Relaxed structures: amorphous SiO2/HfO2 with an oxide layer of 75% La and 25% Cs

Each slab has the added oxide between SiO2 below and HfO2 above. Learned potentials melted, quenched and relaxed it. DFT then relaxed only its middle, for up to 12 steps.

A slab (Cs2Hf24La6O106Si24), relaxed in r2SCAN:
162
Lattice="10.5 0 0 0 10.5 0 0 0 30" pbc="T T F"
O 0.847 8.879 5.416
O 0.932 1.259 5.632
O 0.265 6.257 5.743
O 2.784 7.264 5.759
Si 1.23 7.497 6.186
O 1.045 3.868 6.337
Si 0.783 10.255 6.267
O 8.918 4.305 6.405
O 5.348 8.243 6.369
O 4.71 5.647 6.496
Si 10.377 4.962 6.65
Si 4.135 7.156 6.615
Si 1.398 2.364 6.761
O 9.794 10.191 6.864
O 8.168 1.87 6.987
O 2.973 2.084 7.063
O 4.761 0.127 7.153
O 6.418 3.913 7.183
O 2.071 10.156 7.286
Si 7.937 3.423 7.36
Si 5.804 9.42 7.437
O 7.31 9.97 7.368
Si 8.584 0.428 7.611
Si 3.33 0.616 7.692
Si 5.347 4.935 7.812
O 1.03 7.616 7.816
O 0.608 2.029 8.142
O 10.328 5.417 8.212
O 3.703 7.353 8.174
O 4.253 4.157 8.721
O 5.888 6.121 8.834
O 8.192 3.64 8.934
O 5.713 8.797 8.94
Si 0.256 6.779 8.981
O 9.165 0.664 9.133
Si 4.938 7.411 9.231
O 3.46 0.611 9.3
Si 0.038 1.459 9.552
O 9.419 7.343 9.752
O 1.446 6.576 10.087
Si 4.396 3.69 10.271
O 0.971 0.495 10.416
O 10.196 2.762 10.43
Si 8.825 3.623 10.444
O 5.116 2.202 10.493
Si 3.612 1.513 10.618
O 2.919 3.028 10.643
O 4.085 7.421 10.597
O 9.22 5.094 10.983
O 5.098 4.811 11.146
Si 8.74 6.643 11.098
Si 2.504 7.299 11.094
O 7.092 6.612 11.17
Cs 7.062 0.007 11.293
O 1.979 8.784 11.387
O 7.869 2.9 11.522
O 3.162 0.592 11.841
Si 1.672 10.324 11.767
Si 6.108 5.678 12.101
O 2.571 6.382 12.416
O 9.231 7.41 12.406
O 5.157 6.646 12.983
O 0.864 0.074 13.083
O 6.917 4.707 13.061
Si 7.563 3.187 13.154
Cs 1.167 3.256 13.357
Si 3.685 6.089 13.59
O 7.643 9.245 13.63
O 6.423 2.2 13.698
O 3.755 4.543 13.915
Si 8.631 7.998 13.861
O 8.847 3.206 14.091
O 7.738 6.929 14.701
O 3.507 7.057 14.836
O 9.914 8.237 14.817
La 5.69 8.5 14.823
O 3.19 1.702 15.277
La 4.972 3.112 15.27
La 0.863 9.966 15.382
O 3.481 9.596 15.638
Si 3.508 0.554 16.389
La 8.751 2.88 16.486
O 10.205 1.052 16.631
La 9.169 6.672 16.648
O 6.506 4.238 16.694
O 5.764 7.878 16.843
O 10.166 4.656 16.941
O 5.012 0.918 16.96
La 3.186 7.434 17.085
O 0.9 8.145 17.191
O 2.192 0.487 17.35
O 2.221 5.648 18.384
Hf 0.52 1.03 18.53
O 7.213 2.496 18.502
O 7.41 6.36 18.47
Hf 6.095 4.531 18.617
O 4.222 9.188 18.575
O 9.795 2.749 18.692
O 4.665 2.982 18.716
O 4.766 6.176 18.706
O 6.844 9.849 18.746
O 9.625 9.776 18.71
Hf 5.804 1.104 18.895
O 10.082 6.412 18.941
Hf 5.968 7.973 18.896
O 1.77 2.602 19.029
Hf 0.65 4.473 18.966
Hf 0.501 8.329 19.177
O 1.519 10.131 19.707
O 2.195 7.76 20.108
O 7.38 4.483 20.206
Hf 3.329 6.062 20.221
Hf 8.479 2.682 20.259
Hf 3.34 2.926 20.25
Hf 8.529 6.261 20.261
Hf 3.318 9.513 20.28
Hf 8.33 9.85 20.288
O 7.37 7.987 20.425
O 4.313 0.952 20.464
O 7.172 1.067 20.569
O 2.064 4.526 20.604
O 9.795 1.022 20.668
O 4.643 4.491 20.743
O 9.867 4.47 20.675
O 4.674 7.917 20.739
O 9.818 8.076 20.804
O 3.442 2.738 22.38
O 8.689 2.736 22.376
O 3.437 6.23 22.382
O 8.686 6.23 22.384
O 3.44 9.729 22.383
O 8.688 9.727 22.382
O 0.714 2.732 22.577
O 5.965 2.731 22.572
O 0.712 6.231 22.585
O 5.963 6.23 22.579
O 0.714 9.729 22.58
O 5.964 9.73 22.577
Hf 4.852 0.981 22.866
Hf 10.102 0.981 22.863
Hf 4.848 4.48 22.865
Hf 10.099 4.481 22.869
Hf 4.849 7.978 22.866
Hf 10.099 7.98 22.872
Hf 2.186 2.731 23.964
Hf 7.436 2.731 23.961
Hf 2.185 6.229 23.969
Hf 7.434 6.229 23.967
Hf 2.185 9.729 23.967
Hf 7.434 9.729 23.965
O 3.479 0.983 24.336
O 8.728 0.983 24.331
O 3.477 4.48 24.338
O 8.728 4.479 24.341
O 3.477 7.98 24.337
O 8.726 7.98 24.342
O 1.039 0.982 24.39
O 6.289 0.982 24.39
O 1.037 4.479 24.396
O 6.287 4.479 24.39
O 1.036 7.983 24.4
O 6.286 7.981 24.393
